Relaxed surfaces of AsK2Fr (P63cm)

Miller indices refer to the conventional cell with roughly a = 10.2 Å, c = 11.2 Å. A slab's termination, or an adsorbate's site, needn't be the most stable one. Unless it was free, the lattice is the bulk crystal's, which may come from another functional.

A (0001) slab (6 As, 6 Fr and 12 K atoms), relaxed in r2SCAN with the first 9 atoms held:
24
Lattice="10.2548 0 0 -5.1274 8.8809 0 0 0 25.9883" pbc="T T F"
K 5.127 2.96 10.451
K 0 5.921 10.451
K 7.289 0 12.045
K 1.483 2.569 12.045
K -3.644 6.312 12.045
Fr 3.694 0 13.944
Fr -1.847 3.199 13.944
Fr 3.281 5.682 13.944
K 0 0 15.28
Fr 6.555 0 8.153
Fr 1.85 3.204 8.153
Fr -3.278 5.677 8.153
K 0 0 9.603
As 3.348 0 10.214
As -1.674 2.9 10.214
As 3.453 5.981 10.214
As 6.973 0 15.85
As 1.641 2.842 15.85
As -3.487 6.039 15.85
K 5.127 2.96 16.262
K 0 5.921 16.262
K 2.833 0 17.562
K -1.417 2.453 17.562
K 3.711 6.427 17.562

A (11-21) slab (18 As, 18 Fr and 36 K atoms), relaxed in r2SCAN with the first 27 atoms held:
72
Lattice="15.1762 0 0 4.7822 14.403 0 0 0 30.4573" pbc="T T F"
Fr 9.984 0.198 12.785
Fr 3.334 9.413 12.785
K 14.861 10.724 13.011
K 6.155 1.274 13.628
K 3.149 5.44 13.628
K 2.413 1.741 13.994
K 13.2 1.741 13.994
K 5.812 11.979 13.994
K 14.688 6.949 14.312
K 11.223 11.75 14.312
K 9.277 6.694 14.61
As 17.507 12.634 14.884
As 9.149 3.068 15.033
As 5.795 7.716 15.033
As 15.73 3.934 15.711
As 8.69 13.689 15.711
As 12.154 8.771 15.86
K 6.536 4.717 16.324
Fr 12.17 4.838 16.419
Fr 8.426 10.026 16.419
K 10.565 0.323 16.643
K 3.635 9.925 16.643
Fr 0.18 0.13 16.795
Fr 15.046 10.858 17.071
Fr 6.799 0.962 17.446
Fr 3.055 6.149 17.446
K 3.149 2.272 17.672
K 11.578 4.694 8.862
K 8.103 9.509 8.862
K 6.71 4.843 8.963
K 18.338 9.748 9.086
K 15.03 14.332 9.086
K 13.929 10.052 9.245
K 0.339 0.245 9.323
K 6.095 0.729 9.545
K 2.613 5.555 9.545
As 9.089 6.559 10.3
As 12.571 1.792 10.475
As 5.662 11.366 10.475
As 15.804 7.89 10.957
As 12.468 12.513 10.957
As 4.078 2.943 11.084
Fr 15.202 4.072 11.595
Fr 8.655 13.144 11.595
K 18.164 13.108 11.655
Fr 11.793 8.511 11.849
K 10.373 3.878 12.017
K 6.949 8.622 12.017
Fr 6.764 4.881 12.625
K 14.492 7.22 18.37
K 11.419 11.479 18.37
K 9.333 3.537 18.668
K 6.298 7.743 18.668
K 10.805 7.797 18.805
K 14.59 3.196 19.004
K 7.631 12.839 19.004
K 17.599 12.7 19.213
As 5.7 4.113 19.65
As 17.342 9.013 19.68
As 14.018 13.618 19.68
As 11.987 5.012 20.162
As 8.534 9.798 20.162
As 0.263 0.19 20.359
K 7.322 1.502 21.208
K 3.733 6.475 21.208
K 15.125 10.915 21.248
Fr 12.069 1.471 21.652
Fr 5.199 10.99 21.652
Fr 8.681 6.265 21.768
Fr 2.764 1.995 22.047
Fr 14.062 6.374 22.512
Fr 10.48 11.337 22.512
